Relaxed crystal structures

Li2CaTl (Fm-3m), relaxed in r2SCAN:
{"group": "Fm-3m", "cell": {"a": 7.038}, "sites": [["Ca", "4a", 0, 0, 0], ["Tl", "4b", 0.5, 0.5, 0.5], ["Li", "8c", 0.25, 0.25, 0.25]]}

CaMg2Ag (Cmcm), relaxed in r2SCAN:
{"group": "Cmcm", "cell": {"a": 4.432, "b": 10.7, "c": 8.327}, "sites": [["Ca", "4c", 0, 0.0573, 0.25], ["Ag", "4c", 0, 0.7698, 0.25], ["Mg", "8f", 0, 0.3483, 0.0566]]}

CaMg2Cd (Cmcm), relaxed in r2SCAN:
{"group": "Cmcm", "cell": {"a": 4.615, "b": 11.046, "c": 8.25}, "sites": [["Ca", "4c", 0, 0.0634, 0.25], ["Cd", "4c", 0, 0.7747, 0.25], ["Mg", "8f", 0, 0.356, 0.0569]]}

CaAgAl2 (R-3m), relaxed in PBEsol:
{"group": "R-3m", "cell": {"a": 5.562, "c": 26.566}, "sites": [["Ca", "3a", 0, 0, 0], ["Ca", "6c", 0, 0, 0.1435], ["Ag", "3b", 0, 0, 0.5], ["Ag", "6c", 0, 0, 0.3353], ["Al", "18h", 0.5023, 0.4977, 0.0823]]}

CaMg2Ag (Pnma), relaxed in r2SCAN:
{"group": "Pnma", "cell": {"a": 8.222, "b": 8.167, "c": 5.85}, "sites": [["Ca", "4c", 0.0327, 0.25, 0.8959], ["Ag", "4c", 0.8799, 0.25, 0.3849], ["Mg", "8d", 0.1722, 0.0569, 0.4005]]}

LiCaCd2 (Fm-3m), relaxed in PBEsol:
{"group": "Fm-3m", "cell": {"a": 7.168}, "sites": [["Ca", "4a", 0, 0, 0], ["Li", "4b", 0.5, 0.5, 0.5], ["Cd", "8c", 0.25, 0.25, 0.25]]}

LiCaCd2 (Fm-3m), relaxed in r2SCAN:
{"group": "Fm-3m", "cell": {"a": 7.255}, "sites": [["Ca", "4a", 0, 0, 0], ["Li", "4b", 0.5, 0.5, 0.5], ["Cd", "8c", 0.25, 0.25, 0.25]]}

CaMg2Hg (Cmcm), relaxed in r2SCAN:
{"group": "Cmcm", "cell": {"a": 4.547, "b": 10.921, "c": 8.213}, "sites": [["Ca", "4c", 0, 0.0605, 0.25], ["Hg", "4c", 0, 0.7732, 0.25], ["Mg", "8f", 0, 0.3521, 0.0566]]}

CaMg2Ag (Cmcm), relaxed in PBEsol:
{"group": "Cmcm", "cell": {"a": 4.392, "b": 10.611, "c": 8.265}, "sites": [["Ca", "4c", 0, 0.0586, 0.25], ["Ag", "4c", 0, 0.7702, 0.25], ["Mg", "8f", 0, 0.35, 0.0562]]}

CaMg2Pt (Pnma), relaxed in PBEsol:
{"group": "Pnma", "cell": {"a": 7.84, "b": 7.958, "c": 5.613}, "sites": [["Ca", "4c", 0.0321, 0.25, 0.9024], ["Pt", "4c", 0.8739, 0.25, 0.3904], ["Mg", "8d", 0.1661, 0.0574, 0.3942]]}

CaMg2Au (Pnma), relaxed in r2SCAN:
{"group": "Pnma", "cell": {"a": 8.098, "b": 8.076, "c": 5.773}, "sites": [["Ca", "4c", 0.0319, 0.25, 0.9005], ["Au", "4c", 0.8779, 0.25, 0.3907], ["Mg", "8d", 0.1695, 0.0568, 0.3975]]}
